Relaxed structures from a DFT study of these cases:
- an O vacancy with added S near the interface of amorphous Al2O3 on amorphous InGaZnO4
- an O vacancy near the interface of amorphous Al2O3 on amorphous InGaZnO4

They can include metastable forms and reference structures, such as a clean host or a free molecule. Learned potentials proposed many of the starting structures, and made any amorphous part.

A periodic cell (Al52Ga20In20O157SZn20, charge +1, net moment 1 μB), relaxed in HSE06:
270
Lattice="11 0 0 0 11 0 0 0 25.6374" pbc="T T T"
O 7.555 9.441 0.207
O 0.265 9.881 0.228
Ga 8.309 3.705 0.288
In 2.561 3.89 0.45
O 5.66 7.171 0.616
Zn 6.916 0.212 0.653
Zn 3.552 0.502 0.672
Ga 5.765 5.301 0.971
In 9.388 9.053 1.022
O 5.868 3.2 1.135
O 8.957 5.287 1.081
In 10.921 6.111 1.136
In 3.551 7.483 1.071
O 1.376 7.67 1.115
O 3.889 5.269 1.391
O 3.058 2.188 1.63
O 9.07 2.636 1.607
Zn 10.971 2.865 1.607
O 3.326 9.772 1.593
O 0.39 0.941 1.71
Zn 1.444 9.606 1.826
O 0.894 4.454 2.17
O 5.791 0.285 2.313
O 8.773 10.56 2.434
Ga 5.797 2.106 2.547
O 9.599 7.523 2.507
O 6.343 5.502 2.81
Ga 10.337 0.277 3.04
Zn 8.434 5.751 2.952
O 4.199 7.6 3.065
Zn 4.506 4.713 3.29
Ga 2.812 1.998 3.426
Zn 8.81 2.846 3.506
O 0.367 9.712 3.478
In 4.229 9.809 3.485
O 0.987 6.716 3.722
O 7.126 2.044 3.82
O 4.569 2.749 3.822
Ga 10.677 7.979 3.942
Ga 1.219 4.865 3.961
O 2.896 0.333 4.116
In 7.312 10.847 4.062
O 9.369 4.518 4.227
In 5.979 7.19 4.203
Zn 2.804 7.104 4.322
O 6.033 9.248 4.264
O 1.599 2.972 4.379
O 10.096 1.425 4.455
O 3.095 5.157 4.507
O 7.829 6.765 5.036
Zn 1.558 10.207 5.019
O 2.913 8.847 5.113
Ga 5.702 2.393 5.426
O 8.655 10.042 5.476
Zn 10.972 2.999 5.662
O 6.356 4.086 5.708
O 10.535 8.102 5.74
O 6.391 0.746 5.815
O 0.783 4.887 5.871
In 8.328 4.848 6.011
O 4.885 6.871 5.99
In 2.68 3.906 6.251
In 9.672 0.561 6.395
O 4.092 2.285 6.519
In 8.554 8.158 6.499
Zn 0.284 6.557 6.686
O 0.739 10.739 6.707
O 9.311 2.775 6.765
In 3.804 8.321 6.935
Zn 5.327 5.294 6.95
Zn 2.698 0.924 7.111
O 1.319 2.477 7.156
O 9.421 6.206 7.338
O 4.104 10.395 7.29
O 1.687 7.724 7.608
In 6.359 10.822 7.62
O 7.052 8.817 7.806
O 3.834 4.459 7.886
Ga 0.777 9.342 7.932
O 8.474 0.449 8.118
Ga 4.419 2.736 8.491
S 6.95 4.785 8.523
O 6.066 1.821 8.583
In 8.113 2.54 8.571
O 10.135 9.103 8.745
In 0.418 3.007 8.94
O 4.187 8.344 9.023
O 3.306 1.196 9.097
Zn 8.989 5.585 9.154
Ga 3.882 10.238 9.177
O 5.696 6.229 9.357
O 1.97 9.764 9.352
O 0.007 1.094 9.596
O 9.61 3.759 9.59
Zn 2.254 7.598 9.576
In 6.317 8.217 9.681
O 5.701 10.391 9.771
In 9.399 10.921 9.968
O 1.795 3.924 10.086
Zn 1.69 0.46 10.213
O 4.556 3.428 10.324
O 8.374 7.121 10.282
Ga 10.032 7.982 10.264
O 0.466 6.881 10.386
Zn 6.138 1.254 10.521
Ga 4.637 5.268 10.528
O 8.118 1.518 10.573
O 3.191 6.468 10.831
Ga 2.959 2.975 11.228
O 9.799 9.446 11.395
In 1.27 5.34 11.657
O 2.213 1.404 11.753
In 9.219 2.818 11.803
O 3.397 9.388 11.887
Zn 7.585 6.294 12.002
Ga 4.242 7.558 12.023
O 5.915 8.512 11.96
O 5.455 5.96 12.095
O 5.282 1.247 12.225
O 10.964 3.731 12.27
O 8.149 4.53 12.399
Zn 5 10.364 12.446
O 2.967 4.267 12.498
O 10.165 1.107 12.838
Ga 0.986 1.274 13.113
O 8.321 7.785 13.242
Ga 9.821 8.967 13.187
Ga 2.307 9.122 13.38
Zn 4.393 4.921 13.529
O 0.567 8.278 13.455
O 3.289 7.373 13.554
Ga 5.978 2.047 13.695
O 0.689 5.614 13.692
O 7.833 2.194 13.764
Ga 6.709 8.458 13.787
O 5.922 3.843 14.036
O 1.559 10.756 13.96
Al 0.088 4.014 14.063
Al 7.786 4.08 14.071
O 6.258 10.207 14.081
O 1.07 2.577 14.348
Al 0.684 6.993 14.697
O 9.523 9.948 14.68
In 9.325 1.069 14.83
O 9.475 3.84 14.851
O 7.5 5.599 15.05
O 3.16 9.253 15.137
O 5.773 7.626 15.239
O 5.337 1.467 15.371
O 4.165 5.72 15.389
Al 3.682 7.529 15.366
O 10.234 7.244 15.646
Al 1.996 10.45 15.699
Al 6.193 10.946 15.686
O 2.012 6.797 15.793
O 3.108 3.431 15.859
Al 5.87 5.708 15.856
Al 1.441 2.547 16.106
Al 2.48 5.069 16.124
Al 8.665 6.504 16.079
O 7.827 0.337 16.231
O 0.698 4.283 16.151
Al 9.873 8.977 16.15
O 2.281 1.024 16.328
Al 4.629 2.775 16.425
O 8.218 8.252 16.395
O 0.524 9.66 16.396
O 10.562 1.889 16.455
Al 9.861 3.589 16.676
O 5.784 4.109 16.785
O 5.559 9.763 16.812
Al 6.541 8.232 16.95
O 8.11 2.811 17.248
O 8.951 5.148 17.211
O 3.991 7.68 17.317
O 6.681 6.404 17.378
Al 7.316 4.318 17.631
O 2.761 10.181 17.707
Al 7.916 1.162 17.788
O 4.327 1.945 17.936
O 2.553 5.225 17.89
Al 4.221 9.325 17.863
O 1.56 2.585 18.082
Al 1.025 9.591 18.103
Al 2.665 1.074 18.157
Al 2.756 6.892 18.349
O 10.341 3.516 18.509
O 10.195 9.094 18.521
Al 1.164 4.318 18.63
O 1.397 7.961 18.596
O 6.507 0.542 18.661
O 9.349 0.812 18.749
Al 10.91 1.797 18.659
O 6.748 8.502 18.731
O 0.887 0.208 18.844
O 0.131 5.758 18.887
Al 9.475 5.056 19.212
Al 7.221 6.789 19.157
O 7.481 4.747 19.336
O 8.958 6.841 19.337
Al 10.71 7.441 19.277
Al 5.14 1.516 19.476
O 4.567 9.358 19.645
Al 9.498 10.299 19.642
Al 6.397 9.975 19.802
O 3.365 0.898 19.89
O 3.485 6.749 19.956
O 1.882 4.253 20.345
O 5.971 6.394 20.364
O 0.46 1.912 20.46
O 6.003 2.807 20.455
O 8.015 10.172 20.505
Al 0.981 0.197 20.725
Al 4.864 7.771 20.746
Al 6.17 4.625 20.777
O 5.59 0.36 20.889
O 9.788 4.707 20.937
O 2.081 9.763 20.853
Al 3.766 10.479 20.942
O 0.116 7.477 21.005
Al 2.964 5.477 21.052
O 10.459 10.351 21.075
Al 1.312 3.006 21.47
O 6.214 8.792 21.465
O 4.388 4.57 21.634
Al 6.611 1.665 21.809
Al 0.071 5.778 21.802
Al 1.677 8.168 21.764
O 3.622 8.24 22.009
O 1.837 6.28 22.149
Al 7.612 9.62 22.129
O 8.275 2.335 22.238
O 7.208 4.842 22.286
Al 8.892 4.184 22.379
O 1 0.455 22.538
O 2.693 2.451 22.506
O 0.446 3.974 22.63
O 3.871 10.934 22.747
Al 4.151 3.36 22.901
Al 10.62 10.222 22.863
O 7.013 0.102 23.011
O 9.072 9.066 22.984
O 5.612 2.384 23.12
O 9.797 5.924 23.084
Al 2.471 0.843 23.302
O 0.777 8.841 23.274
O 5.046 6.442 23.607
Al 4.143 7.897 23.63
Al 6.597 5.755 23.671
Al 9.286 7.449 23.743
Al 5.359 10.824 23.71
Al 8.701 1.693 23.848
O 10 0.512 24.177
O 9.325 3.518 24.196
O 7.587 7.156 24.176
O 5.348 9.123 24.235
Al 0.103 3.915 24.316
O 4.073 3.481 24.672
O 2.829 7.999 24.772
O 2.15 0.512 24.961
Al 5.716 2.609 24.999
Al 1.039 8.366 25.003
O 6.716 4.607 25.063
O 5.193 0.792 25.207
O 7.507 1.939 25.158
O 1.009 5.111 25.218
O 10.263 7.637 25.217
Al 6.539 8.201 25.163
O 0.598 2.557 25.326
Al 0.44 0.717 25.481

A periodic cell (Al52Ga20In20O157SZn20, charge +4, net moment 2 μB), relaxed in HSE06:
270
Lattice="11 0 0 0 11 0 0 0 25.6374" pbc="T T T"
Ga 8.332 3.698 0.237
O 7.578 9.481 0.239
O 0.289 9.925 0.269
In 2.572 3.918 0.438
Zn 6.926 0.254 0.671
Zn 3.558 0.557 0.674
O 5.704 7.201 0.654
Ga 5.789 5.317 0.942
O 9.022 5.295 0.966
O 5.907 3.258 1.142
In 10.969 6.143 1.102
In 3.574 7.527 1.059
O 1.403 7.708 1.131
In 9.412 9.09 1.056
O 3.911 5.308 1.366
O 3.145 2.255 1.643
O 9.079 2.662 1.598
Zn 10.987 2.911 1.609
O 3.352 9.83 1.592
O 0.437 0.994 1.742
Zn 1.475 9.625 1.871
O 0.917 4.504 2.177
O 5.889 0.408 2.357
O 9.626 7.531 2.527
O 8.838 10.602 2.472
Ga 5.869 2.22 2.593
O 6.394 5.524 2.8
Zn 8.478 5.739 2.79
O 4.192 7.642 3.042
Ga 10.415 0.29 3.075
Zn 4.434 4.796 3.222
Ga 2.911 2.049 3.43
Zn 8.902 2.836 3.496
O 0.424 9.73 3.547
In 4.256 9.861 3.476
O 1.026 6.756 3.816
O 7.168 2.185 3.931
O 4.657 2.866 3.901
Ga 1.216 4.899 3.981
In 6.073 7.29 4.013
Ga 10.694 8.002 3.986
O 2.98 0.398 4.134
O 9.43 4.574 4.106
O 6.096 9.307 4.138
In 7.369 10.899 4.062
O 1.682 3.007 4.355
Zn 2.852 7.175 4.372
O 10.119 1.428 4.502
O 3.112 5.211 4.538
O 7.778 6.807 5.121
Zn 1.658 10.323 5.095
O 2.986 8.936 5.152
Ga 5.86 2.423 5.456
O 8.661 10.011 5.468
Zn 0.183 2.77 5.642
O 6.375 0.71 5.823
O 4.931 7.054 5.796
O 10.471 7.989 5.79
O 0.75 4.79 5.891
In 8.536 4.998 5.878
O 6.69 3.996 6.157
In 2.728 3.965 6.266
In 9.742 0.409 6.466
Zn 5.435 5.462 6.536
In 8.531 8.19 6.572
O 4.32 2.489 6.666
Zn 0.299 6.478 6.698
O 0.678 10.595 6.727
In 3.894 8.393 6.939
O 9.722 2.527 7.043
O 1.578 2.384 7.144
Zn 3.04 1.095 7.443
O 9.418 6.061 7.418
O 4.119 10.43 7.485
O 1.741 7.613 7.578
In 6.319 10.792 7.647
O 3.981 4.85 7.675
O 6.948 8.744 7.805
Ga 0.761 9.204 7.927
O 8.405 0.29 8.126
Ga 4.921 3.316 8.318
O 6.197 1.938 8.557
In 8.2 2.378 8.568
S 6.631 5.127 8.68
O 10.07 8.952 8.67
In 0.298 2.802 8.764
O 4.292 8.25 9.052
Zn 9.367 5.536 9.301
Zn 2.44 7.434 9.422
O 1.924 9.513 9.396
Ga 3.856 10.137 9.414
O 10.948 0.907 9.493
O 3.256 1.006 9.468
O 9.479 3.647 9.591
O 5.779 5.985 9.65
In 6.368 8.247 9.772
O 5.739 10.392 9.8
O 1.7 3.708 9.942
In 9.308 10.832 9.986
O 4.553 3.39 10.143
O 10.987 6.433 10.226
Ga 9.914 7.905 10.217
Zn 1.519 0.169 10.297
O 8.201 7.112 10.255
Zn 6.071 1.28 10.488
O 8.073 1.435 10.595
Ga 2.949 2.571 10.819
O 3.025 6.395 10.884
Ga 4.367 4.996 11.059
O 9.791 9.361 11.346
In 1.205 5.124 11.508
O 2.031 1.284 11.735
In 9.105 2.762 11.849
O 3.395 9.41 11.803
Zn 7.479 6.268 12.016
O 5.876 8.528 11.975
Ga 4.198 7.536 12.055
O 5.218 1.25 12.196
O 3.141 4.034 12.185
O 5.394 6.026 12.159
O 10.828 3.741 12.267
O 8.009 4.485 12.36
Zn 5.01 10.361 12.443
O 10.084 1.082 12.846
Ga 0.897 1.252 13.129
Ga 9.789 8.891 13.142
O 8.272 7.745 13.22
O 0.553 8.244 13.309
Ga 2.284 9.175 13.333
O 3.189 7.454 13.549
O 0.928 5.506 13.623
Ga 5.94 2 13.679
O 7.788 2.204 13.783
Ga 6.681 8.456 13.79
Zn 3.934 4.359 13.905
O 5.794 3.793 13.997
Al 0.047 4.033 14.044
O 1.465 10.731 13.978
Al 7.684 4.078 14.054
O 6.259 10.219 14.079
O 1.051 2.604 14.299
Al 0.747 6.96 14.531
O 9.481 9.909 14.607
In 9.268 1.023 14.824
O 9.427 3.946 14.822
O 7.415 5.586 15.027
O 3.164 9.311 15.115
O 5.753 7.639 15.245
O 5.304 1.451 15.368
O 4.079 5.756 15.37
O 10.235 7.2 15.424
Al 3.624 7.571 15.353
O 3.115 3.482 15.708
Al 1.965 10.45 15.707
Al 6.173 10.942 15.694
Al 5.794 5.762 15.832
O 1.943 6.85 15.788
Al 8.697 6.452 15.937
Al 9.881 8.915 16.014
Al 1.355 2.543 16.067
O 0.672 4.297 16.115
Al 2.391 5.118 16.119
O 7.809 0.343 16.236
O 2.24 1.05 16.297
O 10.508 1.923 16.385
Al 4.621 2.788 16.397
O 8.262 8.179 16.379
O 0.474 9.644 16.397
Al 9.794 3.612 16.652
O 5.738 4.141 16.747
O 5.572 9.753 16.824
Al 6.576 8.226 16.953
O 8.071 2.867 17.223
O 8.945 5.203 17.188
O 3.944 7.706 17.283
O 6.618 6.402 17.399
Al 7.274 4.402 17.593
O 2.724 10.194 17.683
Al 7.901 1.209 17.776
Al 4.199 9.343 17.839
O 4.28 1.988 17.904
O 2.499 5.238 17.874
O 1.522 2.602 18.039
Al 2.633 1.093 18.129
Al 0.978 9.6 18.107
Al 2.737 6.913 18.315
O 10.314 3.538 18.491
O 6.487 0.589 18.645
Al 1.141 4.312 18.64
O 1.364 7.958 18.599
O 10.2 9.103 18.609
O 9.334 0.847 18.744
Al 10.889 1.822 18.68
O 6.793 8.525 18.73
O 0.873 0.23 18.842
O 0.125 5.745 19.019
Al 9.438 5.04 19.249
Al 7.224 6.808 19.161
Al 10.688 7.445 19.236
O 7.477 4.769 19.322
Al 5.117 1.566 19.44
O 8.966 6.84 19.413
O 4.568 9.386 19.626
Al 9.486 10.34 19.659
Al 6.399 10.005 19.779
O 3.349 0.943 19.861
O 3.504 6.774 19.901
O 1.919 4.219 20.316
O 5.959 2.848 20.444
O 5.974 6.424 20.371
O 0.453 1.94 20.461
O 8.001 10.228 20.519
Al 0.986 0.225 20.722
Al 4.863 7.801 20.728
Al 6.146 4.657 20.766
O 5.568 0.395 20.869
Al 2.968 5.487 20.949
O 2.121 9.812 20.861
Al 3.805 10.559 20.919
O 9.738 4.637 20.982
O 0.134 7.508 21.05
O 10.477 10.35 21.081
Al 1.362 2.996 21.47
O 6.194 8.831 21.464
O 4.355 4.626 21.642
Al 6.566 1.682 21.785
Al 10.996 5.662 21.844
Al 1.759 8.307 21.827
O 1.713 6.377 21.934
O 3.618 8.187 22.03
Al 7.606 9.636 22.132
O 8.236 2.302 22.206
O 7.171 4.846 22.281
Al 8.786 4.084 22.369
O 1.008 0.498 22.532
O 2.732 2.449 22.5
O 0.56 4.036 22.631
O 3.886 10.93 22.749
Al 4.16 3.397 22.905
Al 10.62 10.265 22.876
O 7.023 0.124 23.026
O 9.084 9.077 22.966
O 5.611 2.406 23.117
O 9.814 5.961 23.115
Al 2.488 0.852 23.304
O 0.806 8.901 23.286
Al 6.609 5.785 23.672
O 5.047 6.445 23.662
Al 4.182 7.917 23.654
Al 5.367 10.844 23.731
Al 8.651 1.626 23.815
Al 9.293 7.478 23.77
O 9.334 3.496 24.118
O 9.997 0.511 24.175
O 7.592 7.189 24.183
Al 0.102 3.933 24.3
O 5.372 9.143 24.256
O 4.088 3.513 24.676
O 2.836 8.026 24.762
O 2.157 0.55 24.966
Al 5.722 2.637 25
O 6.744 4.62 25.042
Al 1.054 8.427 25.029
O 5.205 0.822 25.219
O 7.513 1.962 25.151
O 1.034 5.13 25.191
O 10.288 7.694 25.227
Al 6.57 8.235 25.193
O 0.587 2.585 25.33
Al 0.453 0.75 25.505

A periodic cell (Al52Ga20In20O158Zn20), relaxed in r2SCAN:
270
Lattice="11 0 0 0 11 0 0 0 25.6374" pbc="T T T"
O 7.482 9.494 0.213
O 0.242 9.891 0.238
Ga 8.298 3.721 0.278
In 2.522 3.919 0.523
O 5.594 7.156 0.636
Zn 3.509 0.487 0.681
Zn 7.018 0.313 0.851
O 8.981 5.319 0.981
In 9.336 9.082 0.984
Ga 5.712 5.261 1.077
O 5.795 3.209 1.2
In 10.935 6.132 1.159
In 3.524 7.473 1.151
O 1.358 7.714 1.16
O 3.847 5.271 1.542
O 2.893 2.111 1.575
O 9.032 2.632 1.605
O 0.324 0.933 1.727
Zn 10.949 2.881 1.654
O 3.298 9.79 1.693
Zn 1.385 9.633 1.874
O 0.9 4.483 2.126
O 8.637 10.639 2.349
O 5.9 0.463 2.54
O 9.444 7.612 2.509
Ga 5.641 2.29 2.75
O 6.415 5.595 2.809
Zn 8.386 5.829 2.815
Ga 10.212 0.301 3.021
O 4.1 7.524 3.207
Ga 2.614 1.996 3.38
Zn 8.783 2.889 3.493
O 0.247 9.735 3.502
Zn 4.307 4.795 3.553
In 4.143 9.784 3.616
O 0.717 6.696 3.669
O 4.222 2.828 3.792
O 9.572 4.612 3.928
O 6.959 2.683 3.98
Ga 0.745 4.811 4.03
Ga 10.477 8.024 4.002
O 1.181 2.874 4.128
In 7.276 10.846 4.131
O 2.82 0.378 4.248
Zn 2.51 7.111 4.269
In 5.974 7.105 4.32
O 9.77 1.372 4.432
O 5.971 9.236 4.354
O 2.644 5.189 4.666
Zn 1.453 10.217 5.037
O 7.935 6.726 5.06
O 2.788 8.817 5.153
O 5.288 4.551 5.414
O 8.699 9.895 5.36
Ga 6.147 2.826 5.691
Zn 0.391 2.761 5.821
O 10.557 8.062 5.829
O 6.82 0.989 5.908
In 8.959 4.992 5.913
O 0.196 4.865 5.974
O 5.126 7.015 6.228
In 3.322 4.076 6.291
In 9.635 0.446 6.373
In 8.543 8.144 6.571
O 4.52 2.335 6.704
O 0.688 10.759 6.717
O 7.414 3.851 6.855
Zn 0.309 6.573 6.867
In 3.813 8.341 6.935
Zn 3.039 1.017 6.996
O 9.998 2.475 7.112
O 1.867 2.674 7.127
Zn 5.808 5.461 7.191
O 4.224 10.412 7.266
O 9.298 6.317 7.569
In 6.415 10.888 7.635
O 1.716 7.719 7.653
O 7.08 8.874 7.82
Ga 0.809 9.369 7.928
O 8.499 0.395 8.137
O 4.226 4.57 8.186
In 8.193 2.534 8.409
O 6.22 1.895 8.744
Ga 4.547 2.701 8.655
In 0.351 3.075 8.762
O 10.179 9.11 8.758
O 4.291 8.316 9.034
O 3.438 1.157 9.101
O 6.322 5.963 9.107
Zn 8.398 5.584 9.167
Ga 3.968 10.226 9.212
O 2.041 9.797 9.311
O 9.36 3.896 9.516
O 0.052 1.21 9.642
Zn 2.293 7.653 9.616
In 6.401 8.158 9.655
O 5.774 10.391 9.792
O 1.726 3.945 10.004
In 9.489 10.934 9.984
Zn 1.769 0.562 10.107
Ga 4.791 5.272 10.09
Ga 10.049 7.956 10.249
O 8.357 7.186 10.341
O 4.598 3.416 10.45
O 0.552 6.964 10.434
Zn 6.264 1.205 10.606
O 8.192 1.485 10.574
O 3.325 6.395 10.64
Ga 2.922 3.069 11.217
O 9.846 9.428 11.396
In 1.213 5.348 11.626
O 2.256 1.445 11.712
In 9.236 2.829 11.731
O 5.537 5.923 11.833
O 3.423 9.337 11.772
Ga 4.3 7.478 11.892
Zn 7.587 6.3 12.028
O 5.95 8.49 11.952
O 5.28 1.192 12.226
O 10.998 3.671 12.243
O 8.196 4.542 12.388
Zn 5.024 10.308 12.391
O 2.844 4.302 12.554
O 10.159 1.068 12.795
Ga 0.985 1.267 13.026
Ga 9.849 8.98 13.187
Zn 4.436 4.948 13.324
O 8.359 7.766 13.272
Ga 2.34 9.085 13.282
O 3.351 7.322 13.443
O 0.595 8.275 13.446
O 0.541 5.628 13.649
Ga 5.952 2.043 13.671
O 7.807 2.179 13.744
Ga 6.733 8.447 13.776
O 1.602 10.742 13.857
O 5.908 3.86 13.958
Al 7.793 4.053 14.037
Al 0.089 3.986 14.056
O 6.274 10.191 14.062
O 1.033 2.512 14.332
Al 0.658 6.986 14.678
O 9.539 9.939 14.697
In 9.334 1.068 14.797
O 9.466 3.771 14.839
O 7.509 5.575 15.019
O 3.171 9.215 15.059
O 5.766 7.598 15.207
O 4.171 5.682 15.313
Al 3.703 7.492 15.284
O 5.335 1.453 15.353
Al 2.002 10.432 15.595
O 2.032 6.768 15.707
O 10.253 7.243 15.687
Al 6.2 10.93 15.663
O 3.102 3.393 15.836
Al 5.864 5.669 15.801
Al 1.445 2.513 16.079
O 0.698 4.263 16.08
Al 2.499 5.045 16.067
Al 8.672 6.495 16.05
O 7.83 0.325 16.22
Al 9.874 8.979 16.196
O 2.284 0.982 16.296
O 0.561 9.647 16.35
Al 4.622 2.749 16.406
O 8.199 8.236 16.366
O 10.569 1.864 16.482
Al 9.85 3.568 16.663
O 5.782 4.08 16.744
O 5.558 9.744 16.788
Al 6.528 8.203 16.925
O 8.947 5.133 17.188
O 8.101 2.799 17.25
O 3.991 7.657 17.291
O 6.662 6.37 17.355
Al 7.3 4.313 17.617
O 2.791 10.167 17.715
Al 7.905 1.145 17.78
O 2.545 5.211 17.845
O 4.328 1.927 17.924
Al 4.237 9.296 17.861
Al 2.67 1.047 18.137
O 1.57 2.568 18.054
Al 1.06 9.586 18.053
Al 2.76 6.872 18.331
O 10.174 9.086 18.436
O 10.345 3.505 18.493
Al 10.904 1.774 18.616
Al 1.175 4.297 18.623
O 1.392 7.948 18.558
O 6.499 0.521 18.658
O 9.338 0.792 18.744
O 6.742 8.484 18.712
O 0.887 0.188 18.817
O 0.134 5.741 18.874
Al 7.207 6.768 19.143
Al 9.472 5.039 19.198
Al 10.709 7.429 19.241
O 7.469 4.737 19.328
O 8.952 6.832 19.308
Al 5.132 1.508 19.476
Al 9.484 10.268 19.62
O 4.566 9.335 19.652
Al 6.391 9.952 19.8
O 3.356 0.894 19.89
O 3.462 6.732 19.954
O 1.88 4.229 20.337
O 0.452 1.9 20.432
O 5.952 6.38 20.354
O 5.981 2.798 20.469
O 8.009 10.145 20.508
Al 0.978 0.185 20.703
Al 6.148 4.617 20.795
Al 4.845 7.753 20.764
O 5.578 0.343 20.888
O 9.76 4.704 20.93
O 2.087 9.758 20.851
O 0.107 7.479 20.976
O 10.462 10.316 21.046
Al 3.773 10.482 20.957
Al 2.944 5.463 21.061
Al 1.289 2.989 21.471
O 6.204 8.767 21.474
O 4.367 4.56 21.651
Al 6.569 1.653 21.839
Al 0.041 5.782 21.801
Al 1.666 8.165 21.763
O 3.602 8.218 22.027
O 1.809 6.27 22.148
Al 7.588 9.611 22.145
O 8.24 2.321 22.243
O 7.181 4.841 22.309
Al 8.867 4.174 22.382
O 0.982 0.459 22.518
O 2.672 2.451 22.522
O 0.414 3.966 22.623
O 3.872 10.936 22.773
Al 4.122 3.369 22.948
Al 10.605 10.218 22.85
O 6.981 0.093 23.031
O 9.056 9.057 22.99
O 9.764 5.934 23.075
O 5.576 2.373 23.162
Al 2.45 0.834 23.306
O 0.774 8.848 23.272
O 5.013 6.414 23.604
Al 6.569 5.741 23.718
Al 4.114 7.874 23.659
Al 9.25 7.441 23.768
Al 5.344 10.822 23.792
Al 8.666 1.685 23.862
O 9.973 0.501 24.17
O 9.299 3.518 24.181
O 7.552 7.158 24.226
Al 0.089 3.921 24.323
O 5.308 9.106 24.256
O 4.038 3.496 24.719
O 2.808 7.994 24.81
O 2.111 0.475 24.957
Al 1.027 8.383 25.015
Al 5.677 2.609 25.071
O 6.676 4.593 25.107
O 7.482 1.946 25.187
O 1.007 5.141 25.184
O 10.258 7.648 25.217
Al 6.494 8.21 25.215
O 5.179 0.782 25.296
O 0.542 2.554 25.335
Al 0.407 0.728 25.493
